Relaxed structures from a DFT study of CH3CH(CH3)NCHCH adsorbed on Ni/Si-terminated NiSi(111)

They can include metastable forms and reference structures, such as a clean host or a free molecule. Learned potentials proposed many of the starting structures, and made any amorphous part.

A slab (C5H9NNi42Si48), relaxed in rev-vdW-DF2 with the first 51 atoms held:
105
Lattice="12.2077 0 0 -3.6401 9.4845 0 0 0 25" pbc="T T F"
Si 10.925 0.632 6
Si 5.643 3.794 6
Si 0.36 6.955 6
Ni 10.224 2.833 6.214
Ni 4.942 5.995 6.214
Ni -0.341 9.156 6.214
Si 5.426 0.475 6.349
Si 0.144 3.637 6.349
Si 7.069 6.798 6.349
Si 1.746 1.488 6.425
Si 8.671 4.65 6.425
Si 3.389 7.811 6.425
Ni 3.874 2.291 6.56
Ni -1.409 5.453 6.56
Ni 5.516 8.614 6.56
Si 8.455 1.331 6.774
Si 3.172 4.492 6.774
Si -2.11 7.654 6.774
Ni 6.365 2.25 7.511
Ni 1.083 5.412 7.511
Ni 8.008 8.573 7.511
Ni -0.119 1.743 7.78
Ni 6.806 4.905 7.78
Ni 1.523 8.066 7.78
Si 9.998 2.662 8.517
Si 4.716 5.824 8.517
Si -0.567 8.985 8.517
Ni 2.372 1.702 8.731
Ni 9.297 4.863 8.731
Ni 4.015 8.025 8.731
Si 6.102 0.357 8.942
Si 4.499 2.505 8.866
Si 0.82 3.518 8.942
Si -0.783 5.667 8.866
Si 7.745 6.68 8.942
Si 6.142 8.828 8.866
Ni 8.229 1.16 9.077
Ni 2.947 4.321 9.077
Ni -2.336 7.483 9.077
Si 0.603 0.2 9.291
Si 7.528 3.361 9.291
Si 2.246 6.522 9.291
Ni 10.721 1.119 10.028
Ni 5.438 4.28 10.028
Ni 0.156 7.441 10.028
Ni 4.236 0.612 10.296
Ni -1.046 3.773 10.296
Ni 5.879 6.934 10.296
Si 2.147 1.531 11.033
Si 9.072 4.692 11.033
Si 3.789 7.854 11.033
Ni 6.724 0.552 11.213
Ni 1.445 3.743 11.25
Ni 8.363 6.867 11.234
Si 8.854 1.325 11.434
Si 3.587 4.511 11.418
Si -1.712 7.667 11.408
Si 5.174 2.36 11.48
Si -0.109 5.546 11.46
Si 6.801 8.681 11.505
Ni 0.376 0.005 11.585
Ni 7.315 3.154 11.574
Ni 2.024 6.329 11.586
Si -0.27 2.226 11.718
Si 6.588 5.386 11.791
Si 1.338 8.553 11.792
Ni -0.783 9.447 12.53
Ni 9.755 3.114 12.553
Ni 4.479 6.308 12.553
Ni 3.299 2.614 12.848
Ni -1.999 5.767 12.838
Ni 4.934 8.973 12.918
Si 6.539 0.285 13.622
Si 8.179 6.573 13.634
Ni 5.727 2.533 13.702
Si 1.27 3.404 13.654
Ni 0.432 5.63 13.696
Ni 7.385 8.81 13.741
Ni -0.409 1.783 13.861
Si 7.841 3.335 13.938
Si 2.564 6.357 13.947
Si -2.675 9.441 13.946
Si 4.196 4.4 14.042
Ni 6.379 5.059 13.992
Si -1.047 7.53 14.001
Ni 1.142 8.166 13.976
Si 9.621 1.211 14.063
Si 4.205 0.902 14.234
Si -1.116 4.013 14.166
Si 5.817 7.253 14.263
C 8.706 2.28 15.428
N 10.454 3.968 15.88
H 7.935 1.758 16.01
C 9.452 3.186 16.252
H -0.397 5.471 16.297
H 9.517 6.388 16.652
C -1.132 4.888 16.881
H 9.143 3.273 17.301
H 0.361 3.421 17.467
C -2.156 5.861 17.457
C -0.373 4.091 17.938
H 9.31 5.353 18.092
H -1.642 6.611 18.076
H -1.057 3.481 18.549
H 0.162 4.777 18.61

A slab (C5H9NNi42Si48), relaxed in rev-vdW-DF2 with the first 51 atoms held:
105
Lattice="12.2077 0 0 -3.6401 9.4845 0 0 0 25" pbc="T T F"
Si 10.925 0.632 6
Si 5.643 3.794 6
Si 0.36 6.955 6
Ni 10.224 2.833 6.214
Ni 4.942 5.995 6.214
Ni -0.341 9.156 6.214
Si 5.426 0.475 6.349
Si 0.144 3.637 6.349
Si 7.069 6.798 6.349
Si 1.746 1.488 6.425
Si 8.671 4.65 6.425
Si 3.389 7.811 6.425
Ni 3.874 2.291 6.56
Ni -1.409 5.453 6.56
Ni 5.516 8.614 6.56
Si 8.455 1.331 6.774
Si 3.172 4.492 6.774
Si -2.11 7.654 6.774
Ni 6.365 2.25 7.511
Ni 1.083 5.412 7.511
Ni 8.008 8.573 7.511
Ni -0.119 1.743 7.78
Ni 6.806 4.905 7.78
Ni 1.523 8.066 7.78
Si 9.998 2.662 8.517
Si 4.716 5.824 8.517
Si -0.567 8.985 8.517
Ni 2.372 1.702 8.731
Ni 9.297 4.863 8.731
Ni 4.015 8.025 8.731
Si 6.102 0.357 8.942
Si 4.499 2.505 8.866
Si 0.82 3.518 8.942
Si -0.783 5.667 8.866
Si 7.745 6.68 8.942
Si 6.142 8.828 8.866
Ni 8.229 1.16 9.077
Ni 2.947 4.321 9.077
Ni -2.336 7.483 9.077
Si 0.603 0.2 9.291
Si 7.528 3.361 9.291
Si 2.246 6.522 9.291
Ni 10.721 1.119 10.028
Ni 5.438 4.28 10.028
Ni 0.156 7.441 10.028
Ni 4.236 0.612 10.296
Ni -1.046 3.773 10.296
Ni 5.879 6.934 10.296
Si 2.147 1.531 11.033
Si 9.072 4.692 11.033
Si 3.789 7.854 11.033
Ni 6.723 0.552 11.214
Ni 8.363 6.867 11.233
Ni 1.445 3.743 11.25
Si 8.853 1.326 11.434
Si 3.587 4.511 11.418
Si -1.712 7.667 11.408
Si 5.174 2.36 11.48
Si -0.109 5.546 11.46
Si 6.801 8.681 11.505
Ni 0.376 0.005 11.585
Ni 7.314 3.154 11.574
Ni 2.024 6.329 11.586
Si -0.27 2.226 11.719
Si 6.588 5.386 11.791
Si 1.337 8.553 11.792
Ni -0.783 9.447 12.53
Ni 9.755 3.114 12.553
Ni 4.479 6.308 12.553
Ni 3.298 2.614 12.849
Ni -1.999 5.767 12.838
Ni 4.934 8.973 12.918
Si 6.538 0.285 13.622
Si 8.178 6.573 13.633
Ni 5.726 2.533 13.702
Si 1.269 3.404 13.655
Ni 0.431 5.631 13.698
Ni 7.385 8.81 13.74
Ni -0.409 1.784 13.862
Si 7.84 3.335 13.938
Si 2.563 6.357 13.948
Si -2.675 9.442 13.946
Si 4.195 4.4 14.042
Ni 6.378 5.059 13.992
Si -1.048 7.531 14
Ni 1.142 8.166 13.976
Si 9.621 1.211 14.063
Si 4.204 0.902 14.234
Si -1.118 4.013 14.169
Si 5.817 7.253 14.263
C 8.704 2.278 15.427
N 10.447 3.971 15.88
H 7.933 1.755 16.007
C 9.445 3.188 16.251
H -0.409 5.477 16.301
H 9.504 6.403 16.613
C -1.152 4.901 16.881
H 9.13 3.278 17.298
C -2.184 5.881 17.431
H 0.329 3.439 17.505
C -0.41 4.117 17.958
H 9.269 5.379 18.056
H -1.679 6.635 18.053
H -1.103 3.517 18.569
H 0.119 4.81 18.627

A slab (C5H9NNi42Si48), relaxed in rev-vdW-DF2 with the first 51 atoms held:
105
Lattice="12.2077 0 0 -3.6401 9.4845 0 0 0 25" pbc="T T F"
Si 10.925 0.632 6
Si 5.643 3.794 6
Si 0.36 6.955 6
Ni 10.224 2.833 6.214
Ni 4.942 5.995 6.214
Ni -0.341 9.156 6.214
Si 5.426 0.475 6.349
Si 0.144 3.637 6.349
Si 7.069 6.798 6.349
Si 1.746 1.488 6.425
Si 8.671 4.65 6.425
Si 3.389 7.811 6.425
Ni 3.874 2.291 6.56
Ni -1.409 5.453 6.56
Ni 5.516 8.614 6.56
Si 8.455 1.331 6.774
Si 3.172 4.492 6.774
Si -2.11 7.654 6.774
Ni 6.365 2.25 7.511
Ni 1.083 5.412 7.511
Ni 8.008 8.573 7.511
Ni -0.119 1.743 7.78
Ni 6.806 4.905 7.78
Ni 1.523 8.066 7.78
Si 9.998 2.662 8.517
Si 4.716 5.824 8.517
Si -0.567 8.985 8.517
Ni 2.372 1.702 8.731
Ni 9.297 4.863 8.731
Ni 4.015 8.025 8.731
Si 6.102 0.357 8.942
Si 4.499 2.505 8.866
Si 0.82 3.518 8.942
Si -0.783 5.667 8.866
Si 7.745 6.68 8.942
Si 6.142 8.828 8.866
Ni 8.229 1.16 9.077
Ni 2.947 4.321 9.077
Ni -2.336 7.483 9.077
Si 0.603 0.2 9.291
Si 7.528 3.361 9.291
Si 2.246 6.522 9.291
Ni 10.721 1.119 10.028
Ni 5.438 4.28 10.028
Ni 0.156 7.441 10.028
Ni 4.236 0.612 10.296
Ni -1.046 3.773 10.296
Ni 5.879 6.934 10.296
Si 2.147 1.531 11.033
Si 9.072 4.692 11.033
Si 3.789 7.854 11.033
Ni 6.727 0.554 11.212
Ni 1.443 3.742 11.247
Ni 8.361 6.867 11.234
Si 8.859 1.339 11.438
Si 3.584 4.51 11.416
Si -1.714 7.664 11.407
Si 5.173 2.361 11.479
Si -0.115 5.543 11.467
Si 6.802 8.683 11.501
Ni 0.376 0.006 11.585
Ni 7.317 3.155 11.578
Ni 2.019 6.329 11.583
Si -0.275 2.227 11.725
Si 6.588 5.386 11.793
Si 1.338 8.554 11.788
Ni -0.784 9.45 12.527
Ni 9.765 3.13 12.576
Ni 4.477 6.307 12.551
Ni 3.293 2.616 12.847
Ni -2.005 5.764 12.851
Ni 4.931 8.967 12.905
Si 6.532 0.28 13.613
Si 1.256 3.409 13.641
Si 8.175 6.576 13.638
Ni 5.723 2.536 13.696
Ni 0.422 5.635 13.704
Ni 7.385 8.814 13.736
Ni -0.417 1.797 13.874
Si 7.838 3.348 13.936
Si 2.56 6.367 13.936
Si -2.678 9.458 13.946
Si 9.617 1.202 14.038
Si 4.187 4.401 14.042
Ni 6.37 5.064 13.995
Si -1.05 7.54 13.978
Ni 1.137 8.173 13.971
Si 4.201 0.909 14.236
Si -1.128 4.032 14.242
Si 5.813 7.258 14.264
C 8.67 2.247 15.396
H 7.893 1.705 15.951
N 10.448 3.884 15.987
C 9.428 3.084 16.272
H 0.635 5.446 16.323
H -1.675 6.659 16.386
H 0.771 3.806 17.013
C 0.289 4.788 17.135
C -1.229 4.667 17.154
C -1.929 6.02 17.247
H 9.125 3.085 17.328
H 9.185 5.902 17.274
H -1.505 4.071 18.041
H 0.623 5.224 18.088
H -1.608 6.544 18.159

A slab (C5H9NNi42Si48), relaxed in rev-vdW-DF2 with the first 51 atoms held:
105
Lattice="12.2077 0 0 -3.6401 9.4845 0 0 0 25" pbc="T T F"
Si 10.925 0.632 6
Si 5.643 3.794 6
Si 0.36 6.955 6
Ni 10.224 2.833 6.214
Ni 4.942 5.995 6.214
Ni -0.341 9.156 6.214
Si 5.426 0.475 6.349
Si 0.144 3.637 6.349
Si 7.069 6.798 6.349
Si 1.746 1.488 6.425
Si 8.671 4.65 6.425
Si 3.389 7.811 6.425
Ni 3.874 2.291 6.56
Ni -1.409 5.453 6.56
Ni 5.516 8.614 6.56
Si 8.455 1.331 6.774
Si 3.172 4.492 6.774
Si -2.11 7.654 6.774
Ni 6.365 2.25 7.511
Ni 1.083 5.412 7.511
Ni 8.008 8.573 7.511
Ni -0.119 1.743 7.78
Ni 6.806 4.905 7.78
Ni 1.523 8.066 7.78
Si 9.998 2.662 8.517
Si 4.716 5.824 8.517
Si -0.567 8.985 8.517
Ni 2.372 1.702 8.731
Ni 9.297 4.863 8.731
Ni 4.015 8.025 8.731
Si 6.102 0.357 8.942
Si 4.499 2.505 8.866
Si 0.82 3.518 8.942
Si -0.783 5.667 8.866
Si 7.745 6.68 8.942
Si 6.142 8.828 8.866
Ni 8.229 1.16 9.077
Ni 2.947 4.321 9.077
Ni -2.336 7.483 9.077
Si 0.603 0.2 9.291
Si 7.528 3.361 9.291
Si 2.246 6.522 9.291
Ni 10.721 1.119 10.028
Ni 5.438 4.28 10.028
Ni 0.156 7.441 10.028
Ni 4.236 0.612 10.296
Ni -1.046 3.773 10.296
Ni 5.879 6.934 10.296
Si 2.147 1.531 11.033
Si 9.072 4.692 11.033
Si 3.789 7.854 11.033
Ni 6.731 0.554 11.238
Ni 1.417 3.724 11.277
Ni 8.35 6.885 11.258
Si 8.856 1.357 11.392
Si 3.572 4.498 11.423
Si -1.712 7.662 11.406
Si 6.783 8.704 11.44
Si 5.16 2.363 11.499
Si -0.11 5.545 11.454
Ni 7.294 3.164 11.56
Ni 2.026 6.328 11.583
Ni -3.259 9.48 11.552
Si -0.316 2.202 11.799
Si 6.591 5.38 11.8
Si 1.336 8.548 11.791
Ni 4.483 6.304 12.546
Ni -0.773 9.452 12.509
Ni 9.737 3.117 12.588
Ni -1.99 5.769 12.829
Ni 3.271 2.605 12.872
Ni 4.953 8.986 12.914
Si 6.549 0.294 13.642
Si 8.201 6.517 13.643
Ni 7.445 8.748 13.584
Ni 5.699 2.515 13.733
Si 1.239 3.412 13.68
Ni 0.437 5.657 13.691
Si 0.987 0.012 13.895
Si 7.81 3.272 13.891
Si 2.57 6.338 13.945
Ni -0.486 1.806 14.014
Si 4.189 4.397 14.039
Ni 6.376 5.037 14.003
Si -1.035 7.554 13.994
Ni 1.164 8.168 13.983
Si 9.469 1.279 14.064
Si -1.134 4.086 14.196
Si 5.86 7.253 14.218
Si 4.183 0.88 14.256
C 10.484 1.542 15.678
N 10.519 3.953 15.929
H -1.941 5.997 16.076
H 10.547 0.629 16.281
C 10.407 2.724 16.436
C -1.894 5.151 16.785
H 8.152 4.913 16.851
H 0.241 5.424 17.098
H 10.239 2.658 17.52
C 8.988 5.103 17.54
C -0.683 5.36 17.693
H 8.815 6.07 18.034
H 8.986 4.326 18.32
H -0.793 6.296 18.259
H -0.581 4.532 18.412

A slab (C5H9NNi42Si48), relaxed in rev-vdW-DF2 with the first 51 atoms held:
105
Lattice="12.2077 0 0 -3.6401 9.4845 0 0 0 25" pbc="T T F"
Si 10.925 0.632 6
Si 5.643 3.794 6
Si 0.36 6.955 6
Ni 10.224 2.833 6.214
Ni 4.942 5.995 6.214
Ni -0.341 9.156 6.214
Si 5.426 0.475 6.349
Si 0.144 3.637 6.349
Si 7.069 6.798 6.349
Si 1.746 1.488 6.425
Si 8.671 4.65 6.425
Si 3.389 7.811 6.425
Ni 3.874 2.291 6.56
Ni -1.409 5.453 6.56
Ni 5.516 8.614 6.56
Si 8.455 1.331 6.774
Si 3.172 4.492 6.774
Si -2.11 7.654 6.774
Ni 6.365 2.25 7.511
Ni 1.083 5.412 7.511
Ni 8.008 8.573 7.511
Ni -0.119 1.743 7.78
Ni 6.806 4.905 7.78
Ni 1.523 8.066 7.78
Si 9.998 2.662 8.517
Si 4.716 5.824 8.517
Si -0.567 8.985 8.517
Ni 2.372 1.702 8.731
Ni 9.297 4.863 8.731
Ni 4.015 8.025 8.731
Si 6.102 0.357 8.942
Si 4.499 2.505 8.866
Si 0.82 3.518 8.942
Si -0.783 5.667 8.866
Si 7.745 6.68 8.942
Si 6.142 8.828 8.866
Ni 8.229 1.16 9.077
Ni 2.947 4.321 9.077
Ni -2.336 7.483 9.077
Si 0.603 0.2 9.291
Si 7.528 3.361 9.291
Si 2.246 6.522 9.291
Ni 10.721 1.119 10.028
Ni 5.438 4.28 10.028
Ni 0.156 7.441 10.028
Ni 4.236 0.612 10.296
Ni -1.046 3.773 10.296
Ni 5.879 6.934 10.296
Si 2.147 1.531 11.033
Si 9.072 4.692 11.033
Si 3.789 7.854 11.033
Ni 6.723 0.57 11.243
Ni 8.377 6.883 11.18
Ni 1.419 3.73 11.282
Si 8.863 1.345 11.412
Si 3.57 4.517 11.425
Si -0.123 5.549 11.449
Si -1.705 7.692 11.397
Si 5.172 2.38 11.457
Si 6.823 8.684 11.481
Ni 0.378 0.007 11.575
Ni 7.319 3.202 11.627
Ni 2.013 6.338 11.574
Si -0.326 2.217 11.785
Si 6.615 5.402 11.825
Si 1.32 8.553 11.792
Ni 4.497 6.307 12.548
Ni -0.793 9.473 12.545
Ni 9.742 3.127 12.588
Ni -2.015 5.815 12.788
Ni 4.933 8.906 12.824
Ni 3.287 2.624 12.858
Si 6.557 0.262 13.632
Si 8.229 6.718 13.561
Ni 5.716 2.496 13.665
Si 1.215 3.432 13.678
Ni 0.431 5.665 13.672
Ni 7.373 8.878 13.725
Si 0.944 0.091 13.931
Si 2.576 6.341 13.923
Si 9.506 1.18 14.014
Ni -0.521 1.887 13.972
Si 4.267 4.399 14.025
Si -1.071 7.57 14.009
Ni 1.145 8.172 13.981
Si 7.873 2.975 14.062
Ni 6.499 5.063 14.053
Si 4.194 0.901 14.247
Si -1.226 4.163 14.209
Si 5.842 7.26 14.261
C 7.929 4.138 15.53
N 10.369 4.424 15.891
H 7.048 4.111 16.186
C 9.075 4.492 16.253
H 0.151 4.716 16.392
C -0.802 4.659 16.946
H -1.075 6.819 16.944
H -0.564 2.533 17.329
H 8.916 4.821 17.288
C -0.99 5.992 17.666
C -0.738 3.462 17.893
H -1.878 5.998 18.315
H -0.114 6.185 18.302
H 10.532 3.353 18.459
H 0.083 3.594 18.613
